Relaxed crystal structures

LaSc7Au8Ge8 (P3m1), relaxed in r2SCAN:
{"group": "P3m1", "cell": {"a": 8.718, "c": 7.045}, "sites": [["La", "1a", 0, 0, -0.0028], ["Sc", "3d", 0.4986, 0.5014, 0], ["Sc", "1a", 0, 0, 0.4977], ["Sc", "3d", 0.5007, 0.4993, 0.5005], ["Au", "3d", 0.1717, 0.8283, 0.2138], ["Au", "1c", "2/3", "1/3", 0.1887], ["Ge", "3d", 0.1717, 0.8283, 0.7901], ["Ge", "1c", "2/3", "1/3", 0.7994], ["Au", "3d", 0.8322, 0.1678, 0.6878], ["Au", "1b", "1/3", "2/3", 0.6905], ["Ge", "3d", 0.8318, 0.1682, 0.2993], ["Ge", "1b", "1/3", "2/3", 0.3054]]}

BaLaSc6Au8Ge8 (P3), relaxed in r2SCAN:
{"group": "P3", "cell": {"a": 7.577, "c": 29.6}, "sites": [["Sc", "1a", 0, 0, -0.0027], ["Ba", "1b", "1/3", "2/3", 0.0037], ["La", "1c", "2/3", "1/3", 0.0025], ["Au", "3d", 0.3242, 0.0037, 0.0713], ["Ge", "3d", 0.6607, -0.0014, 0.0834], ["Sc", "1a", 0, 0, 0.1298], ["Sc", "1b", "1/3", "2/3", 0.1317], ["Sc", "1c", "2/3", "1/3", 0.1316], ["Au", "3d", 0.6673, 0.0002, 0.1766], ["Ge", "3d", 0.3334, 0.0001, 0.2007], ["Sc", "1a", 0, 0, 0.2489], ["Sc", "1b", "1/3", "2/3", 0.2484], ["Sc", "1c", "2/3", "1/3", 0.2486], ["Au", "3d", 0.3375, 0.0006, 0.2926], ["Ge", "3d", 0.6767, -0.0045, 0.3163], ["Sc", "1a", 0, 0, 0.3687], ["La", "1b", "1/3", "2/3", 0.3743], ["Ba", "1c", "2/3", "1/3", 0.3758], ["Au", "3d", 0.6751, -0.0037, 0.4438], ["Ge", "3d", 0.3389, 0.0013, 0.4554], ["Sc", "1a", 0, 0, 0.5019], ["Sc", "1b", "1/3", "2/3", 0.5037], ["Sc", "1c", "2/3", "1/3", 0.5037], ["Au", "3d", 0.3328, -0.0002, 0.5486], ["Ge", "3d", 0.6667, -0.0001, 0.5727], ["Sc", "1a", 0, 0, 0.6212], ["Sc", "1b", "1/3", "2/3", 0.6208], ["Sc", "1c", "2/3", "1/3", 0.6206], ["Au", "3d", 0.6622, -0.0006, 0.6646], ["Ge", "3d", 0.3228, 0.0045, 0.6882], ["Sc", "1a", 0, 0, 0.7421], ["Ba", "1b", "1/3", "2/3", 0.7479], ["La", "1c", "2/3", "1/3", 0.7466], ["Au", "3d", 0.3252, 0.004, 0.8157], ["Ge", "3d", 0.6612, -0.0015, 0.8273], ["Sc", "1a", 0, 0, 0.8754], ["Sc", "1b", "1/3", "2/3", 0.8767], ["Sc", "1c", "2/3", "1/3", 0.8765], ["Au", "3d", 0.6631, -0.0004, 0.9209], ["Ge", "3d", 0.3232, 0.0043, 0.9444]]}

BaCaSc6Au8Ge8 (P3), relaxed in r2SCAN:
{"group": "P3", "cell": {"a": 7.562, "c": 29.351}, "sites": [["Sc", "1a", 0, 0, -0.0027], ["Ba", "1b", "1/3", "2/3", -0.0004], ["Ca", "1c", "2/3", "1/3", 0], ["Au", "3d", 0.3249, 0.0078, 0.0645], ["Ge", "3d", 0.6586, -0.0036, 0.0793], ["Sc", "1a", 0, 0, 0.1256], ["Sc", "1b", "1/3", "2/3", 0.1277], ["Sc", "1c", "2/3", "1/3", 0.1258], ["Au", "3d", 0.668, 0.0011, 0.1726], ["Ge", "3d", 0.3332, -0.0009, 0.1972], ["Sc", "1a", 0, 0, 0.2459], ["Sc", "1b", "1/3", "2/3", 0.2469], ["Sc", "1c", "2/3", "1/3", 0.245], ["Au", "3d", 0.3378, 0.0022, 0.2902], ["Ge", "3d", 0.6742, -0.008, 0.3134], ["Sc", "1a", 0, 0, 0.3678], ["Ca", "1b", "1/3", "2/3", 0.3723], ["Ba", "1c", "2/3", "1/3", 0.372], ["Au", "3d", 0.6744, -0.0075, 0.4376], ["Ge", "3d", 0.341, 0.0033, 0.4514], ["Sc", "1a", 0, 0, 0.4976], ["Sc", "1b", "1/3", "2/3", 0.4986], ["Sc", "1c", "2/3", "1/3", 0.5001], ["Au", "3d", 0.3318, -0.0007, 0.5449], ["Ge", "3d", 0.6659, 0.0005, 0.5695], ["Sc", "1a", 0, 0, 0.6173], ["Sc", "1b", "1/3", "2/3", 0.6186], ["Sc", "1c", "2/3", "1/3", 0.6193], ["Au", "3d", 0.6716, 0.0027, 0.6624], ["Ge", "3d", 0.3412, -0.008, 0.6857], ["Ba", "1a", 0, 0, 0.7448], ["Sc", "1b", "1/3", "2/3", 0.7414], ["Ca", "1c", "2/3", "1/3", 0.7452], ["Au", "3d", 0.3411, -0.0079, 0.8101], ["Ge", "3d", 0.6745, 0.0045, 0.8244], ["Sc", "1a", 0, 0, 0.8745], ["Sc", "1b", "1/3", "2/3", 0.8712], ["Sc", "1c", "2/3", "1/3", 0.8735], ["Au", "3d", 0.6602, -0.0024, 0.9179], ["Ge", "3d", 0.3243, 0.0085, 0.942]]}

KSrSc4Au6Ge6 (P3), relaxed in r2SCAN:
{"group": "P3", "cell": {"a": 7.598, "c": 7.404}, "sites": [["Sc", "1a", 0, 0, 0], ["K", "1b", "1/3", "2/3", 0.01], ["Sr", "1c", "2/3", "1/3", 0.0072], ["Sc", "1a", 0, 0, 0.5064], ["Sc", "1b", "1/3", "2/3", 0.5109], ["Sc", "1c", "2/3", "1/3", 0.509], ["Au", "3d", 0.32, 0.0017, 0.2627], ["Ge", "3d", 0.3211, -0.0021, 0.7728], ["Au", "3d", 0.6649, 0.0018, 0.6843], ["Ge", "3d", 0.6583, -0.0016, 0.3158]]}

KSrSc6Au8Ge8 (P3), relaxed in r2SCAN:
{"group": "P3", "cell": {"a": 7.557, "c": 29.304}, "sites": [["Sc", "1a", 0, 0, -0.0027], ["K", "1b", "1/3", "2/3", 0.0015], ["Sr", "1c", "2/3", "1/3", 0.0008], ["Au", "3d", 0.3206, 0.0013, 0.0662], ["Ge", "3d", 0.659, -0.0009, 0.0796], ["Sc", "1a", 0, 0, 0.1263], ["Sc", "1b", "1/3", "2/3", 0.1265], ["Sc", "1c", "2/3", "1/3", 0.1277], ["Au", "3d", 0.6672, -0.0005, 0.1731], ["Ge", "3d", 0.3343, 0.0008, 0.198], ["Sc", "1a", 0, 0, 0.2465], ["Sc", "1b", "1/3", "2/3", 0.2467], ["Sc", "1c", "2/3", "1/3", 0.2483], ["Au", "3d", 0.3354, -0.002, 0.2914], ["Ge", "3d", 0.6787, 0.0021, 0.3135], ["Sc", "1a", 0, 0, 0.3688], ["Sr", "1b", "1/3", "2/3", 0.3733], ["K", "1c", "2/3", "1/3", 0.3743], ["Au", "3d", 0.6781, -0.0015, 0.4402], ["Ge", "3d", 0.3403, 0.0011, 0.4525], ["Sc", "1a", 0, 0, 0.4994], ["Sc", "1b", "1/3", "2/3", 0.5006], ["Sc", "1c", "2/3", "1/3", 0.4996], ["Au", "3d", 0.333, 0.0006, 0.5459], ["Ge", "3d", 0.6662, -0.0006, 0.5709], ["Sc", "1a", 0, 0, 0.6209], ["Sc", "1b", "1/3", "2/3", 0.6203], ["Sc", "1c", "2/3", "1/3", 0.6196], ["Au", "3d", 0.6701, 0.0053, 0.6642], ["Ge", "3d", 0.3313, -0.0133, 0.6863], ["K", "1a", 0, 0, 0.7473], ["Sc", "1b", "1/3", "2/3", 0.745], ["Sr", "1c", "2/3", "1/3", 0.7465], ["Au", "3d", 0.3354, -0.013, 0.8124], ["Ge", "3d", 0.6745, 0.0063, 0.8256], ["Sc", "1a", 0, 0, 0.8738], ["Sc", "1b", "1/3", "2/3", 0.8749], ["Sc", "1c", "2/3", "1/3", 0.8745], ["Au", "3d", 0.6637, 0.0012, 0.9189], ["Ge", "3d", 0.321, -0.0017, 0.942]]}

KSrSc6Au8Ge8 (P31m), relaxed in r2SCAN:
{"group": "P31m", "cell": {"a": 7.546, "c": 29.837}, "sites": [["Sr", "1a", 0, 0, -0.0018], ["K", "2b", "1/3", "2/3", 0.0004], ["Au", "3c", 0.3307, 0, 0.0793], ["Ge", "3c", 0.6651, 0, 0.0865], ["Sc", "1a", 0, 0, 0.1336], ["Sc", "2b", "1/3", "2/3", 0.1331], ["Au", "3c", 0.6666, 0, 0.1795], ["Ge", "3c", 0.3332, 0, 0.2034], ["Sc", "1a", 0, 0, 0.2512], ["Sc", "2b", "1/3", "2/3", 0.2509], ["Au", "3c", 0.3337, 0, 0.2944], ["Ge", "3c", 0.6671, 0, 0.3192], ["Sc", "1a", 0, 0, 0.3696], ["Sc", "2b", "1/3", "2/3", 0.3683], ["Au", "3c", 0.666, 0, 0.4122], ["Ge", "3c", 0.333, 0, 0.4315], ["K", "1a", 0, 0, 0.5006], ["Sr", "2b", "1/3", "2/3", 0.4988], ["Au", "3c", 0.3357, 0, 0.5755], ["Ge", "3c", 0.6681, 0, 0.584], ["Sc", "1a", 0, 0, 0.6304], ["Sc", "2b", "1/3", "2/3", 0.6309], ["Au", "3c", 0.6667, 0, 0.677], ["Ge", "3c", 0.3334, 0, 0.7007], ["Sc", "1a", 0, 0, 0.7481], ["Sc", "2b", "1/3", "2/3", 0.7485], ["Au", "3c", 0.3331, 0, 0.7914], ["Ge", "3c", 0.6663, 0, 0.8163], ["Sc", "1a", 0, 0, 0.8653], ["Sc", "2b", "1/3", "2/3", 0.8667], ["Au", "3c", 0.667, 0, 0.9091], ["Ge", "3c", 0.3331, 0, 0.9272]]}

KSrSc6Au8Ge8 (P3m1), relaxed in r2SCAN:
{"group": "P3m1", "cell": {"a": 4.359, "c": 29.957}, "sites": [["K", "1a", 0, 0, 0], ["Au", "1b", "1/3", "2/3", 0.0836], ["Ge", "1c", "2/3", "1/3", 0.0896], ["Sc", "1a", 0, 0, 0.136], ["Au", "1c", "2/3", "1/3", 0.1822], ["Ge", "1b", "1/3", "2/3", 0.2062], ["Sc", "1a", 0, 0, 0.2532], ["Au", "1b", "1/3", "2/3", 0.297], ["Ge", "1c", "2/3", "1/3", 0.3215], ["Sc", "1a", 0, 0, 0.3702], ["Au", "1c", "2/3", "1/3", 0.4143], ["Ge", "1b", "1/3", "2/3", 0.434], ["Sr", "1a", 0, 0, 0.4985], ["Au", "1b", "1/3", "2/3", 0.5717], ["Ge", "1c", "2/3", "1/3", 0.5813], ["Sc", "1a", 0, 0, 0.6278], ["Au", "1c", "2/3", "1/3", 0.6738], ["Ge", "1b", "1/3", "2/3", 0.6974], ["Sc", "1a", 0, 0, 0.7445], ["Au", "1b", "1/3", "2/3", 0.788], ["Ge", "1c", "2/3", "1/3", 0.8121], ["Sc", "1a", 0, 0, 0.8622], ["Au", "1c", "2/3", "1/3", 0.9057], ["Ge", "1b", "1/3", "2/3", 0.9196]]}
